Relaxed structures: Fd-3m Si(110) on F-43m InSb(110)

3 cells of Si(110) on 2 of InSb(110), with [1-1-2] along [001]; the film is strained by −1.9% and −1.9% in the plane and +1.2% along its normal. The learned potential PET-MAD placed the film on the substrate, for up to three pairs of terminations. DFT then relaxed up to 6 Å on each side of the interface, with the rest of the substrate held and the rest of the film rigid, and the same atoms of each slab alone.

The strained slab of Fd-3m Si(110) alone (H6Si72), relaxed in r2SCAN+rVV10:
78
Lattice="0 6.5275 0 -9.2313 0 0 0 0 35.84" pbc="T T F"
Si -3.773 1.975 6.508
Si -6.851 4.151 6.508
Si -0.696 6.326 6.508
Si -5.971 2.13 7.247
Si -9.048 4.306 7.247
Si -2.894 6.481 7.247
Si -6.986 0.688 8.74
Si -0.079 0.66 8.653
Si -3.157 2.836 8.653
Si -0.832 2.863 8.74
Si -6.234 5.012 8.653
Si -3.909 5.039 8.74
Si -3.891 1.805 10.645
Si -6.968 3.981 10.645
Si -0.814 6.157 10.645
Si -6.215 1.778 10.683
Si -0.061 3.954 10.683
Si -3.138 6.13 10.683
Si -6.979 0.698 12.613
Si -0.068 0.678 12.613
Si -3.145 2.853 12.613
Si -0.825 2.874 12.613
Si -6.222 5.029 12.613
Si -3.902 5.05 12.613
Si -6.222 1.766 14.557
Si -3.902 1.786 14.557
Si -0.068 3.941 14.557
Si -6.979 3.962 14.557
Si -3.145 6.117 14.557
Si -0.825 6.137 14.557
Si -6.979 0.698 16.501
Si -0.068 0.678 16.501
Si -3.145 2.853 16.501
Si -0.825 2.874 16.501
Si -6.222 5.029 16.501
Si -3.902 5.05 16.501
Si -6.222 1.766 18.445
Si -3.902 1.786 18.445
Si -0.068 3.941 18.445
Si -6.979 3.962 18.445
Si -3.145 6.117 18.445
Si -0.825 6.137 18.445
Si -6.979 0.698 20.389
Si -0.068 0.678 20.389
Si -3.145 2.853 20.389
Si -0.825 2.874 20.389
Si -6.222 5.029 20.389
Si -3.902 5.05 20.389
Si -6.222 1.766 22.333
Si -3.902 1.786 22.333
Si -0.068 3.941 22.333
Si -6.979 3.962 22.333
Si -3.145 6.117 22.333
Si -0.825 6.137 22.333
Si -6.979 0.698 24.27
Si -0.067 0.681 24.268
Si -3.144 2.857 24.268
Si -0.824 2.874 24.27
Si -6.221 5.033 24.268
Si -3.901 5.049 24.27
Si -6.221 1.768 26.207
Si -3.898 1.79 26.207
Si -0.067 3.944 26.207
Si -6.975 3.966 26.207
Si -3.144 6.12 26.207
Si -0.821 6.142 26.207
Si -6.98 0.699 28.141
Si -0.065 0.687 28.141
Si -3.142 2.863 28.141
Si -0.826 2.875 28.141
Si -6.219 5.039 28.141
Si -3.903 5.051 28.141
H -6.46 1.435 29.333
H -3.665 2.128 29.332
H -0.306 3.611 29.333
H -6.742 4.304 29.332
H -3.383 5.787 29.333
H -0.588 6.48 29.332
